Relaxed crystal structures

YMoO3 (Pnma), relaxed in r2SCAN:
{"group": "Pbnm", "cell": {"a": 5.379, "b": 5.817, "c": 7.762}, "sites": [["Y", "4c", 0.9777, 0.0722, 0.25], ["Mo", "4b", 0.5, 0, 0], ["O", "4c", 0.1364, 0.4367, 0.25], ["O", "8d", 0.6832, 0.3069, 0.0632]]}

YFeSiO5 (C2/c), relaxed in r2SCAN:
{"group": "C2/c", "cell": {"a": 6.525, "b": 8.786, "c": 6.781, "beta": 111.95}, "sites": [["Y", "4e", 0, 0.1692, 0.25], ["Fe", "4b", 0, 0.5, 0], ["Si", "4e", 0, 0.8251, 0.25], ["O", "4e", 0, 0.4175, 0.25], ["O", "8f", 0.1697, 0.0601, 0.9252], ["O", "8f", 0.3828, 0.2201, 0.3769]]}

YMnSiO5 (C2/c), relaxed in r2SCAN:
{"group": "C2/c", "cell": {"a": 6.452, "b": 9.032, "c": 6.73, "beta": 112.84}, "sites": [["Y", "4e", 0, 0.1771, 0.25], ["Mn", "4b", 0, 0.5, 0], ["Si", "4e", 0, 0.8368, 0.25], ["O", "4e", 0, 0.4205, 0.25], ["O", "8f", 0.1782, 0.049, 0.9209], ["O", "8f", 0.389, 0.2344, 0.382]]}

YMnGeO5 (C2/c), relaxed in r2SCAN:
{"group": "C2/c", "cell": {"a": 6.557, "b": 9.237, "c": 6.862, "beta": 113.16}, "sites": [["Y", "4e", 0, 0.1833, 0.25], ["Mn", "4b", 0, 0.5, 0], ["Ge", "4e", 0, 0.84, 0.25], ["O", "4e", 0, 0.422, 0.25], ["O", "8f", 0.1841, 0.0364, 0.9272], ["O", "8f", 0.389, 0.2313, 0.3922]]}

YRuBO5 (P-1), relaxed in r2SCAN:
{"group": "P-1", "cell": {"a": 5.23, "b": 5.241, "c": 6.879, "alpha": 102.83, "beta": 102.97, "gamma": 107.01}, "sites": [["Y", "2i", 0.368, 0.6681, 0.2034], ["Ru", "1a", 0, 0, 0], ["Ru", "1b", 0, 0, 0.5], ["B", "2i", 0.2972, 0.6761, 0.7502], ["O", "2i", 0.0815, 0.6542, 0.861], ["O", "2i", 0.1046, 0.9359, 0.2558], ["O", "2i", 0.2683, 0.4059, 0.6107], ["O", "2i", 0.3166, 0.8863, 0.6411], ["O", "2i", 0.4244, 0.2504, 0.0668]]}

YTiBO5 (P-1), no spin, relaxed in r2SCAN:
{"group": "P-1", "cell": {"a": 5.197, "b": 5.223, "c": 6.849, "alpha": 103.47, "beta": 102.46, "gamma": 106.7}, "sites": [["Y", "2i", 0.3621, 0.6765, 0.2066], ["Ti", "1a", 0, 0, 0], ["Ti", "1b", 0, 0, 0.5], ["B", "2i", 0.3047, 0.673, 0.7488], ["O", "2i", 0.0932, 0.6665, 0.869], ["O", "2i", 0.0995, 0.9333, 0.2524], ["O", "2i", 0.2622, 0.3934, 0.6111], ["O", "2i", 0.3092, 0.8759, 0.6321], ["O", "2i", 0.4124, 0.2485, 0.0729]]}

La2Y2MnFe3O12 (P21/c), relaxed in r2SCAN:
{"group": "P2_1/n", "cell": {"a": 15.636, "b": 5.374, "c": 5.582, "beta": 89.68}, "sites": [["La", "4e", 0.1279, 0.9911, 0.0464], ["Y", "4e", 0.1231, 0.5208, 0.561], ["Fe", "2c", 0, 0.5, 0], ["Mn", "2d", 0, 0, 0.5], ["Fe", "4e", 0.2485, 1, 0.4996], ["O", "4e", 0.1287, 0.115, 0.478], ["O", "4e", 0.1226, 0.4243, 0.9649], ["O", "4e", 0.0256, 0.7105, 0.3096], ["O", "4e", 0.0231, 0.7966, 0.7858], ["O", "4e", 0.2221, 0.6897, 0.3042], ["O", "4e", 0.225, 0.779, 0.7797]]}

Y4MnFe3O12 (Pc), relaxed in r2SCAN:
{"group": "Pc", "cell": {"a": 7.538, "b": 10.521, "c": 5.655, "beta": 89.64}, "sites": [["Y", "2a", 0.2515, 0.3655, 0.0777], ["Y", "2a", 0.249, 0.8656, 0.073], ["Y", "2a", 0.7509, 0.8847, 0.9237], ["Y", "2a", 0.752, 0.3847, 0.9299], ["Mn", "2a", 0.0014, 0.1256, 0.0002], ["Fe", "2a", -0.0014, 0.6253, -0.0023], ["Fe", "2a", 0.5, 0.125, -0.001], ["Fe", "2a", 0.5009, 0.625, 0.0038], ["O", "2a", 0.2461, 0.9308, 0.4595], ["O", "2a", 0.251, 0.4307, 0.4666], ["O", "2a", 0.7499, 0.3183, 0.5434], ["O", "2a", 0.7554, 0.8198, 0.5365], ["O", "2a", 0.0584, 0.2227, 0.3169], ["O", "2a", 0.0559, 0.7249, 0.3195], ["O", "2a", 0.9448, 0.0233, 0.6719], ["O", "2a", 0.9433, 0.5278, 0.7004], ["O", "2a", 0.4451, 0.2207, 0.3055], ["O", "2a", 0.4439, 0.7209, 0.3089], ["O", "2a", 0.5562, 0.029, 0.6938], ["O", "2a", 0.558, 0.5294, 0.6974]]}
